Relaxed point defects in Mo2Nb2O11 (P-1)

Each is one defect in a periodic cell, named by the atoms that it adds and removes. Nearby atoms may have rearranged, and its site needn't be the most stable one. Unless it was free, the lattice is the bulk crystal's, which may come from another functional.

One interstitial Cu atom (CuMo10Nb10O55, net moment 1 μB), relaxed in r2SCAN with the lattice free:
76
Lattice="1.0628 -7.6294 3.9873 0.5378 -3.7418 -8.0397 15.5581 -11.4336 -0.0725" pbc="T T T"
O 14.015 -13.619 -8.014
O 14.309 -15.56 -6.059
O 10.039 -12.146 -6.119
O 2.829 -7.214 -6.094
O 7.197 -10.622 -5.99
Nb 10.607 -15.95 -4.367
Mo 3.386 -10.879 -4.403
Mo 2.85 -7.099 -4.386
Nb 10.079 -12.153 -4.339
O 12.97 -19.565 -4.176
O 7.406 -8.665 -4.191
O 12.454 -15.75 -4.138
O 9.828 -14.124 -4.096
O 11.925 -11.919 -4.067
O 5.299 -10.86 -4.101
O 9.299 -10.332 -4.088
O 3.208 -9.142 -4.146
O 4.77 -7.036 -4.115
O 2.657 -5.356 -4.123
O 14.545 -17.461 -4.004
O 8.433 -16.254 -4.033
O 14.012 -13.647 -3.985
O 7.893 -12.457 -4.035
O 1.632 -11.364 -4.026
O 1.092 -7.588 -3.982
O 0.56 -3.789 -4.027
Nb 7.131 -10.65 -3.871
Nb 6.593 -6.852 -3.878
Mo 14.855 -19.509 -3.768
Mo 14.335 -15.727 -3.761
Nb 7.669 -14.425 -3.791
Mo 13.809 -11.924 -3.751
O 14.793 -19.406 -2.061
O 10.623 -15.974 -2.133
O 14.294 -15.603 -2.054
O 10.003 -12.17 -2.108
O 3.468 -11.037 -2.086
O 9.398 -8.401 -2.089
O 2.976 -7.249 -2.079
O 2.396 -3.436 -2.056
O 7.739 -14.407 -2.003
O 13.823 -11.781 -2.045
O 7.102 -10.596 -2.015
O 6.569 -6.929 -2.007
Cu 6.483 -8.812 -1.878
Nb 10.608 -15.987 -0.36
Mo 3.418 -10.94 -0.374
Mo 2.885 -7.125 -0.371
Mo 2.338 -3.303 -0.35
Nb 10.064 -12.196 -0.333
Nb 9.532 -8.393 -0.311
O 9.83 -14.164 -0.087
O 11.909 -11.976 -0.092
O 9.258 -10.371 -0.055
O 3.207 -9.202 -0.123
O 1.092 -7.629 -0.088
O 8.735 -6.563 -0.064
O 2.652 -5.405 -0.131
O 0.562 -3.795 -0.055
O 14.565 -17.452 0.011
O 12.457 -15.754 -0.035
O 14.025 -13.651 0.012
O 7.889 -12.517 -0.004
O 5.312 -10.886 -0.002
O 7.338 -8.703 0.044
O 4.764 -7.081 0.037
O 4.221 -3.3 0.057
Mo 14.332 -15.735 0.261
Mo 13.785 -11.924 0.272
Nb 7.154 -10.713 0.307
Nb 6.612 -6.818 0.277
O 10.007 -12.208 1.898
O 2.84 -7.259 1.93
O 14.365 -15.603 1.969
O 7.161 -10.707 2.076
O 3.196 -9.207 3.873
